Relaxed structures from a DFT study of an ordered monolayer of the carboxylic acid C13H10O2 (R-COOH → RCOO* + ½ H2, R = biphenyl-4-yl) on bare TiN(100)

They can include metastable forms, forms that only their symmetry keeps from distorting, and reference structures, such as a clean host or a free molecule. Many lattices were held, and may come from another functional. Learned potentials proposed many of the starting structures, and made any amorphous part.

A slab (26 C, 18 H, 20 N, 4 O and 20 Ti atoms), relaxed in rev-vdW-DF2 with the first 20 atoms held:
88
Lattice="5.7992 3.3138 0 -3.3138 5.7992 0 0 0 36" pbc="T T F"
N 0 0 1
Ti -0.414 2.071 1
N 1.657 2.485 1
Ti 3.728 2.9 1
N -0.828 4.142 1
Ti 1.243 4.556 1
N 3.314 4.971 1
Ti -1.243 6.213 1
N 0.828 6.628 1
Ti 2.9 7.042 1
Ti 0 0 3.112
N -0.414 2.071 3.112
Ti 1.657 2.485 3.112
N 3.728 2.9 3.112
Ti -0.828 4.142 3.112
N 1.243 4.557 3.112
Ti 3.314 4.971 3.112
N -1.243 6.213 3.112
Ti 0.828 6.628 3.112
N 2.9 7.042 3.112
Ti -0.44 2.08 5.228
N 1.656 2.485 5.239
Ti 3.753 2.892 5.227
Ti 1.25 4.582 5.227
Ti -1.25 6.188 5.227
Ti 2.9 7.043 5.243
N 0.001 0.004 5.262
N -0.825 4.141 5.263
N 3.313 4.968 5.263
N 0.825 6.629 5.26
Ti 1.656 2.485 7.216
N -0.401 2.097 7.312
N 3.715 2.875 7.311
N 1.267 4.54 7.31
N -1.267 6.229 7.309
Ti 5.785 3.317 7.384
Ti -0.828 4.158 7.388
Ti 3.328 4.967 7.384
Ti 0.829 6.614 7.38
N 2.9 7.043 7.38
O 5.552 3.592 9.42
O -0.582 4.418 9.422
O 3.564 4.697 9.427
O 0.592 6.362 9.405
C 4.565 4.153 10.013
C 0.01 5.392 10.008
C 4.589 4.175 11.5
C 0.03 5.406 11.493
H 0.944 0.854 11.61
H 1.257 7.177 11.594
H -1.19 3.637 11.688
H 2.44 4.192 11.697
C 0.014 0.858 12.182
C 3.393 4.2 12.23
C -0.634 4.409 12.224
C 0.718 6.423 12.171
C 0.041 0.892 13.572
C 3.423 4.2 13.621
C -0.601 4.427 13.615
C 0.735 6.446 13.561
H 1.002 0.938 14.089
H 1.294 7.23 14.079
H -1.14 3.659 14.176
H 2.483 4.17 14.178
C 4.646 4.209 14.316
C 0.079 5.447 14.306
C 4.68 4.216 15.794
C 0.105 5.477 15.783
H 3.149 1.824 15.912
H -2.73 5.368 15.933
H 0.375 3.338 16.01
H 2.98 5.544 16.016
C 5.658 3.483 16.49
C 0.255 4.294 16.528
C 3.738 4.951 16.536
C -0.021 6.696 16.473
C 5.694 3.485 17.883
C 0.287 4.331 17.921
C 3.78 4.96 17.93
C -0.002 6.73 17.866
H 3.195 1.887 18.38
H -2.659 5.381 18.4
H 0.421 3.401 18.478
H 3.046 5.55 18.483
C 4.758 4.226 18.608
C 0.157 5.549 18.595
H 4.789 4.229 19.701
H 0.177 5.577 19.687

A slab (26 C, 18 H, 20 N, 4 O and 20 Ti atoms), relaxed in rev-vdW-DF2 with the first 20 atoms held:
88
Lattice="0 10.77 0 -4.1423 -0.8285 0 0 0 36" pbc="T T F"
Ti -2.071 -0.414 1
N 0 0 1
N -2.485 1.657 1
Ti -0.414 2.071 1
Ti -2.9 3.728 1
N -0.828 4.142 1
N -3.314 5.799 1
Ti -1.243 6.213 1
Ti -3.728 7.87 1
N -1.657 8.285 1
N -2.071 -0.414 3.112
Ti 0 0 3.112
Ti -2.485 1.657 3.112
N -0.414 2.071 3.112
N -2.9 3.728 3.112
Ti -0.828 4.142 3.112
Ti -3.314 5.799 3.112
N -1.243 6.214 3.112
N -3.728 7.87 3.112
Ti -1.657 8.285 3.112
Ti -0.416 2.052 5.221
Ti -2.907 3.729 5.234
N -0.835 4.142 5.238
Ti -1.253 6.23 5.224
Ti -3.721 7.875 5.235
Ti -2.062 10.354 5.234
N -2.489 1.654 5.254
N -3.32 5.801 5.261
N -1.651 8.29 5.258
N -4.135 9.939 5.264
Ti -0.844 4.14 7.229
N -0.443 2.086 7.299
N -1.264 6.187 7.304
N -3.701 7.888 7.314
N -2.038 10.352 7.311
Ti -4.122 -0.819 7.385
Ti -2.493 1.659 7.367
N -2.914 3.728 7.365
Ti -3.326 5.793 7.38
Ti -1.637 8.284 7.371
O -3.936 -0.497 9.417
O -2.757 1.444 9.394
O -3.662 5.923 9.436
O -1.357 8.084 9.378
C -3.436 0.535 9.991
C -0.472 7.398 10
C -3.694 0.717 11.442
H -2.856 2.703 11.501
C -0.584 7.374 11.481
H -2.294 8.682 11.469
H -0.454 10.375 11.675
H -3.05 5.228 11.81
C -3.361 1.924 12.076
C -1.588 8.134 12.097
C -0.174 0.531 12.181
C -3.843 5.812 12.284
C -3.669 2.114 13.419
C -0.463 0.719 13.527
C -1.69 8.184 13.479
C -3.943 5.876 13.671
H -3.392 3.051 13.906
H -2.507 8.767 13.907
H -0.99 -0.068 14.073
C -0.162 1.935 14.168
H -3.199 5.342 14.267
C -0.787 7.487 14.308
H -0.963 4.269 15.308
C -0.553 2.159 15.576
C -0.872 7.595 15.786
H -2.379 9.163 15.794
C -0.95 3.435 16.016
H -0.27 0.102 16.194
H -3.528 5.238 16.214
C -1.752 8.509 16.401
C -0.575 1.104 16.504
C -0.078 6.799 16.633
C -1.356 3.644 17.333
H -1.656 4.645 17.65
C -0.975 1.315 17.822
C -1.843 8.614 17.786
C -0.16 6.91 18.019
C -1.371 2.586 18.243
H -2.549 9.326 18.222
H -0.98 0.476 18.522
H -3.671 5.445 18.645
C -1.044 7.816 18.607
H -1.695 2.75 19.274
H -1.111 7.897 19.695

A slab (26 C, 18 H, 20 N, 4 O and 20 Ti atoms), relaxed in rev-vdW-DF2 with the first 20 atoms held:
88
Lattice="5.7992 3.3138 0 -3.3138 5.7992 0 0 0 36" pbc="T T F"
N 0 0 1
Ti -0.414 2.071 1
N 1.657 2.485 1
Ti 3.728 2.9 1
N -0.828 4.142 1
Ti 1.243 4.556 1
N 3.314 4.971 1
Ti -1.243 6.213 1
N 0.828 6.628 1
Ti 2.9 7.042 1
Ti 0 0 3.112
N -0.414 2.071 3.112
Ti 1.657 2.485 3.112
N 3.728 2.9 3.112
Ti -0.828 4.142 3.112
N 1.243 4.557 3.112
Ti 3.314 4.971 3.112
N -1.243 6.213 3.112
Ti 0.828 6.628 3.112
N 2.9 7.042 3.112
Ti -0.423 2.045 5.228
Ti 3.728 2.9 5.244
N -0.829 4.142 5.24
Ti 1.268 4.549 5.227
Ti -1.235 6.239 5.228
Ti 2.874 7.05 5.228
N 1.653 2.487 5.261
N 3.315 4.974 5.261
N -3.31 5.797 5.263
N 0.827 6.625 5.261
Ti -0.829 4.142 7.216
N -0.442 2.084 7.311
N 1.225 4.533 7.309
N -1.217 6.2 7.313
N 2.916 7.066 7.311
Ti 0.004 0.013 7.386
Ti 1.651 2.473 7.382
N 3.727 2.9 7.381
Ti 3.299 4.972 7.386
Ti 0.841 6.626 7.385
O 0.283 0.248 9.429
O 1.374 2.244 9.417
O 3.038 5.207 9.412
O 1.1 6.391 9.415
C 0.832 1.248 10.011
C 2.074 5.806 10.008
C 0.853 1.258 11.498
C 2.092 5.827 11.492
H 0.658 3.404 11.631
H 3.759 4.466 11.636
H 0.43 7.194 11.644
H -2.256 4.915 11.669
C 0.754 2.471 12.192
C 3.046 5.075 12.195
C -2.326 5.86 12.212
C 1.165 6.608 12.2
C 0.768 2.483 13.583
C 3.072 5.108 13.585
C -2.255 5.882 13.602
C 1.203 6.644 13.589
H 0.683 3.436 14.111
H 3.833 4.532 14.119
H -2.126 4.943 14.146
H 0.473 7.253 14.129
C 0.939 1.292 14.312
C 2.156 5.897 14.307
C 1.01 1.314 15.789
C 2.207 5.951 15.784
H -0.753 5.604 15.909
H 1.699 8.054 15.904
H -0.529 2.822 16.029
H 2.718 3.857 16.03
C 0.193 2.178 16.54
C 2.533 4.808 16.538
C -1.409 6.272 16.475
C 1.938 7.149 16.469
C 0.271 2.201 17.932
C 2.59 4.864 17.929
C -1.325 6.302 17.865
C 2.006 7.208 17.86
H -0.608 5.653 18.373
H 1.811 8.156 18.367
H -0.384 2.87 18.494
H 2.831 3.96 18.493
C 1.173 1.368 18.599
C 2.333 6.066 18.595
H 1.239 1.391 19.69
H 2.385 6.111 19.686

A slab (13 C, 9 H, 12 N, 2 O and 12 Ti atoms), relaxed in rev-vdW-DF2 with the first 12 atoms held:
48
Lattice="-3.3138 5.7992 0 -4.1423 -0.8285 0 0 0 36" pbc="T T F"
Ti -2.071 -0.414 1
N 0 0 1
Ti -4.557 1.243 1
N -2.485 1.657 1
N -4.971 3.314 1
Ti -2.9 3.728 1
N -2.071 -0.414 3.112
Ti 0 0 3.112
N -4.557 1.243 3.112
Ti -2.485 1.657 3.112
Ti -4.971 3.314 3.112
N -2.9 3.728 3.112
Ti -2.072 -0.394 5.231
Ti -4.558 1.22 5.231
N -4.972 3.313 5.246
Ti -2.9 3.728 5.246
N -2.49 1.661 5.26
N -7.453 4.966 5.262
Ti -4.971 3.315 7.241
N -4.585 1.253 7.313
N -5.36 5.371 7.317
Ti -2.495 1.652 7.379
N -2.9 3.729 7.382
Ti -7.444 4.968 7.385
O -3.945 -0.531 9.421
O -2.791 1.425 9.417
C -3.494 0.523 9.996
C -3.862 0.741 11.418
H -3.117 2.764 11.453
H -3.867 5.396 11.669
C -3.644 1.99 12.018
C -0.363 0.56 12.149
C -4.093 2.233 13.311
C -0.798 0.805 13.447
H -3.899 3.206 13.77
H -1.356 0.028 13.978
C -4.763 1.238 14.048
H -5.693 3.617 14.998
C -5.314 1.519 15.39
C -5.753 2.811 15.735
H -0.964 0.316 16.114
C -1.312 1.326 16.348
C -6.308 3.071 16.988
H -6.649 4.082 17.228
C -1.873 1.584 17.597
C -2.303 2.872 17.924
H -1.974 0.772 18.322
H -2.753 3.072 18.899

A slab (13 C, 9 H, 12 N, 2 O and 12 Ti atoms), relaxed in rev-vdW-DF2 with the first 12 atoms held:
48
Lattice="-3.3138 5.7992 0 -4.1423 -0.8285 0 0 0 36" pbc="T T F"
Ti -2.071 -0.414 1
N 0 0 1
Ti -4.557 1.243 1
N -2.485 1.657 1
N -4.971 3.314 1
Ti -2.9 3.728 1
N -2.071 -0.414 3.112
Ti 0 0 3.112
N -4.557 1.243 3.112
Ti -2.485 1.657 3.112
Ti -4.971 3.314 3.112
N -2.9 3.728 3.112
Ti -4.556 1.243 5.247
N -2.485 1.658 5.247
Ti -2.908 3.747 5.231
Ti -5.377 5.366 5.231
N -4.14 -0.822 5.262
N -4.973 3.308 5.26
Ti -2.484 1.656 7.243
N -2.052 -0.393 7.317
N -2.92 3.709 7.315
Ti -4.13 -0.823 7.384
N -4.554 1.242 7.382
Ti -4.979 3.317 7.381
O -5.337 3.416 9.42
O -7.153 4.779 9.42
C -6.327 3.986 10
C -6.575 3.666 11.428
H -5.12 2.077 11.479
H -0.638 0.208 11.662
C -5.896 2.603 12.042
C -3.407 5.196 12.153
C -2.069 3.057 13.343
C -3.712 4.824 13.457
H -1.518 2.238 13.813
H -4.52 5.339 13.983
C -3.064 3.735 14.072
H -3.028 1.195 15.065
C -3.467 3.288 15.422
C -3.391 1.931 15.789
H -4.034 5.26 16.11
C -3.981 4.198 16.362
C -3.816 1.503 17.045
H -3.757 0.442 17.304
C -4.412 3.769 17.616
C -4.334 2.419 17.964
H -4.814 4.496 18.327
H -4.684 2.081 18.941

A slab (26 C, 18 H, 28 N, 4 O and 28 Ti atoms), relaxed in rev-vdW-DF2 with the first 28 atoms held:
104
Lattice="-5.7992 7.4561 0 -5.7992 -3.3138 0 0 0 36" pbc="T T F"
Ti -6.214 -1.243 1
N -4.142 -0.829 1
Ti -2.071 -0.414 1
N 0 0 1
N -6.628 0.828 1
Ti -4.557 1.243 1
N -2.485 1.657 1
N -9.113 2.485 1
Ti -7.042 2.9 1
N -4.971 3.314 1
Ti -2.9 3.728 1
Ti -9.527 4.556 1
N -7.456 4.971 1
Ti -5.385 5.385 1
N -6.214 -1.243 3.112
Ti -4.142 -0.829 3.112
N -2.071 -0.414 3.112
Ti 0 0 3.112
Ti -6.628 0.828 3.112
N -4.557 1.243 3.112
Ti -2.485 1.657 3.112
Ti -9.113 2.485 3.112
N -7.042 2.9 3.112
Ti -4.971 3.314 3.112
N -2.9 3.728 3.112
N -9.527 4.557 3.112
Ti -7.456 4.971 3.112
N -5.385 5.385 3.112
Ti -6.234 -1.259 5.232
N -4.143 -0.829 5.242
Ti -2.052 -0.397 5.24
N -6.628 0.825 5.246
Ti -4.536 1.259 5.215
Ti -7.038 2.9 5.23
Ti -2.922 3.726 5.233
Ti -9.548 4.539 5.213
N -7.457 4.973 5.246
Ti -5.367 5.385 5.229
N -2.486 1.66 5.263
N -9.107 2.484 5.262
N -4.977 3.314 5.261
N -5.799 7.453 5.266
Ti -4.139 -0.828 7.226
Ti -6.63 0.831 7.232
Ti -7.449 4.969 7.236
N -8.688 0.437 7.323
N -4.575 1.213 7.308
N -9.51 4.585 7.283
N -5.398 5.365 7.323
N -6.21 -1.233 7.372
N -2.076 -0.426 7.402
Ti -0.01 -0.004 7.389
Ti -2.496 1.65 7.391
Ti -9.118 2.485 7.376
N -7.039 2.897 7.369
Ti -4.977 3.299 7.384
O -2.769 1.906 9.426
O -9.279 2.864 9.421
O -4.687 3.122 9.425
O -11.182 4.097 9.424
C -10.021 3.801 9.884
C -3.615 2.692 9.984
H -5.213 -1.307 10.728
C -9.459 4.671 10.949
C -4.291 -1.566 11.253
C -3.272 3.225 11.325
H -7.747 3.41 11.324
H -5.021 4.476 11.443
H -7.253 -1.232 11.48
C -8.247 4.348 11.58
C -7.846 -0.428 11.92
C -4.073 4.212 11.917
C -3.732 -0.697 12.184
H -4.205 0.27 12.379
C -7.703 5.211 12.527
C -2.536 -1.028 12.846
C -7.386 0.277 13.025
C -9.413 1.588 13.032
H -6.789 4.928 13.057
H -5.735 7.133 13.098
H -10.014 2.4 13.445
H -6.428 0.004 13.471
C -8.139 1.332 13.574
C -1.947 -0.128 13.861
C -0.561 0.106 13.885
H -5.536 2.01 13.927
C -7.58 2.215 14.619
C -6.198 2.477 14.661
H -4.709 -2.212 14.849
H -3.829 0.329 14.828
C -2.749 0.502 14.827
C -5.788 -2.39 14.86
H -9.485 2.703 15.534
C -8.408 2.89 15.536
C -5.664 3.382 15.578
H -4.589 3.581 15.57
C -6.596 -1.783 15.826
C -2.178 1.323 15.801
C -7.875 3.801 16.447
H -2.817 1.8 16.548
C -6.501 4.054 16.471
H -6.152 -1.136 16.587
H -8.539 4.322 17.141
H -6.087 4.78 17.176

A slab (26 C, 18 H, 28 N, 4 O and 28 Ti atoms), relaxed in rev-vdW-DF2 with the first 28 atoms held:
104
Lattice="-5.7992 7.4561 0 -5.7992 -3.3138 0 0 0 36" pbc="T T F"
Ti -6.214 -1.243 1
N -4.142 -0.829 1
Ti -2.071 -0.414 1
N 0 0 1
N -6.628 0.828 1
Ti -4.557 1.243 1
N -2.485 1.657 1
N -9.113 2.485 1
Ti -7.042 2.9 1
N -4.971 3.314 1
Ti -2.9 3.728 1
Ti -9.527 4.556 1
N -7.456 4.971 1
Ti -5.385 5.385 1
N -6.214 -1.243 3.112
Ti -4.142 -0.829 3.112
N -2.071 -0.414 3.112
Ti 0 0 3.112
Ti -6.628 0.828 3.112
N -4.557 1.243 3.112
Ti -2.485 1.657 3.112
Ti -9.113 2.485 3.112
N -7.042 2.9 3.112
Ti -4.971 3.314 3.112
N -2.9 3.728 3.112
N -9.527 4.557 3.112
Ti -7.456 4.971 3.112
N -5.385 5.385 3.112
Ti -6.215 -1.238 5.225
N -4.14 -0.824 5.241
Ti -2.049 -0.424 5.219
Ti -8.699 0.42 5.234
Ti -4.579 1.255 5.223
N -2.489 1.655 5.241
N -9.114 2.486 5.249
Ti -7.024 2.908 5.234
Ti -9.534 4.55 5.233
Ti -5.405 5.375 5.232
N -6.634 0.831 5.26
N -4.967 3.315 5.267
N -11.596 4.141 5.26
N -7.463 4.968 5.262
Ti -4.151 -0.836 7.227
Ti -2.48 1.667 7.229
Ti -9.118 2.483 7.24
N -2.099 -0.392 7.294
N -4.531 1.224 7.318
N -7.064 2.917 7.319
N -5.37 5.37 7.323
N -6.213 -1.24 7.372
Ti -6.617 0.828 7.381
Ti -4.97 3.299 7.395
N -2.901 3.727 7.375
N -9.535 4.553 7.371
Ti -7.456 4.978 7.379
Ti -5.796 7.452 7.377
O -6.5 1.157 9.411
O -7.433 5.394 9.427
O -6.083 7.218 9.408
O -5.225 3.033 9.459
C -7.002 6.489 9.932
C -6.053 2.212 9.99
C -1.865 -0.44 11.152
H -8.14 1.004 11.162
H -9.142 5.444 11.234
H -6.366 -2.034 11.274
C -6.618 2.526 11.328
C -3 -1.075 11.682
C -1.422 0.766 11.72
C -7.753 1.826 11.77
H -5.256 4.139 11.75
C -6.133 3.591 12.102
C -3.668 -0.52 12.768
C -2.084 1.306 12.816
C -8.407 2.213 12.934
H -7.543 -1.057 13.236
H -4.529 -1.043 13.193
H -9.32 1.687 13.224
C -6.779 3.959 13.278
C -3.212 0.67 13.368
C -7.945 3.294 13.71
H -6.373 4.784 13.87
H -5.873 0.653 13.975
C -3.872 1.22 14.57
C -5.259 1.1 14.762
C -8.697 3.726 14.911
H -7.977 5.771 14.873
H -9.615 1.789 15.281
C -8.616 5.049 15.385
H -2.027 1.932 15.46
C -3.112 1.856 15.572
C -9.553 2.836 15.591
C -5.868 1.594 15.914
H -6.951 1.511 16.035
C -3.586 -1.981 16.467
C -3.723 2.356 16.722
C -10.32 3.26 16.675
H -3.526 -0.939 16.794
C -5.103 2.224 16.899
C -10.248 4.585 17.113
H -5.18 5.863 17.179
H -3.115 2.842 17.489
H -5.583 2.615 17.799
H -5.06 -2.533 17.953

A slab (26 C, 18 H, 28 N, 4 O and 28 Ti atoms), relaxed in rev-vdW-DF2 with the first 28 atoms held:
104
Lattice="-5.7992 7.4561 0 -5.7992 -3.3138 0 0 0 36" pbc="T T F"
Ti -6.214 -1.243 1
N -4.142 -0.829 1
Ti -2.071 -0.414 1
N 0 0 1
N -6.628 0.828 1
Ti -4.557 1.243 1
N -2.485 1.657 1
N -9.113 2.485 1
Ti -7.042 2.9 1
N -4.971 3.314 1
Ti -2.9 3.728 1
Ti -9.527 4.556 1
N -7.456 4.971 1
Ti -5.385 5.385 1
N -6.214 -1.243 3.112
Ti -4.142 -0.829 3.112
N -2.071 -0.414 3.112
Ti 0 0 3.112
Ti -6.628 0.828 3.112
N -4.557 1.243 3.112
Ti -2.485 1.657 3.112
Ti -9.113 2.485 3.112
N -7.042 2.9 3.112
Ti -4.971 3.314 3.112
N -2.9 3.728 3.112
N -9.527 4.557 3.112
Ti -7.456 4.971 3.112
N -5.385 5.385 3.112
Ti -6.232 -1.243 5.232
N -4.139 -0.828 5.246
Ti -2.05 -0.39 5.232
Ti -8.68 0.415 5.234
Ti -4.556 1.243 5.231
Ti -7.062 2.876 5.229
N -4.973 3.314 5.247
Ti -9.547 4.544 5.217
N -7.456 4.971 5.242
Ti -5.366 5.398 5.217
N -5.799 -3.31 5.258
N -6.622 0.826 5.264
N -2.49 1.66 5.265
N -9.113 2.483 5.258
Ti -4.132 -0.815 7.232
Ti -4.981 3.303 7.232
Ti -7.456 4.972 7.226
N -6.186 -1.256 7.312
N -2.928 3.744 7.318
N -9.508 4.584 7.304
N -5.403 5.359 7.316
N -2.069 -0.422 7.391
Ti -6.632 0.828 7.39
N -4.557 1.243 7.373
Ti -2.475 1.66 7.392
Ti -9.124 2.489 7.377
N -7.042 2.908 7.381
Ti -5.794 7.445 7.38
O -6.798 0.519 9.425
O -2.333 1.994 9.431
O -9.364 2.754 9.42
O -11.261 4.004 9.419
C -7.504 -0.371 10.02
C -10.219 3.521 9.99
H -7.942 3.158 11.382
C -9.949 3.94 11.389
C -7.623 -0.272 11.498
H -3.305 1.481 11.645
H -6.096 -2.636 11.674
H -6.137 1.278 11.656
C -8.687 3.714 11.955
C -5.118 -2.816 12.123
C -6.856 0.665 12.205
C -2.722 2.222 12.198
C -8.394 4.201 13.224
C -4.824 -2.339 13.395
C -7.017 0.811 13.578
C -2.883 2.372 13.572
H -7.406 4.011 13.649
H -5.583 -1.767 13.934
C -9.351 4.917 13.969
H -6.407 1.538 14.122
H -3.612 1.752 14.101
C -7.952 0.031 14.284
H -6.907 5.687 14.923
C -9.027 5.436 15.316
H -8.001 2.406 15.583
C -8.186 0.253 15.726
C -7.702 5.762 15.669
H -5.266 -2.106 16.052
H -2.658 1.471 16.216
C -4.23 -1.854 16.291
C -8.171 1.558 16.251
C -2.655 2.496 16.597
C -7.389 6.207 16.953
H -6.351 6.445 17.202
C -3.919 -1.396 17.571
C -8.416 1.788 17.604
C -2.596 -1.103 17.912
C -2.894 2.727 17.951
H -8.413 2.813 17.984
H -4.718 -1.276 18.307
C -8.676 0.715 18.46
H -3.096 1.881 18.612
H -2.349 -0.757 18.919
H -8.869 0.892 19.52
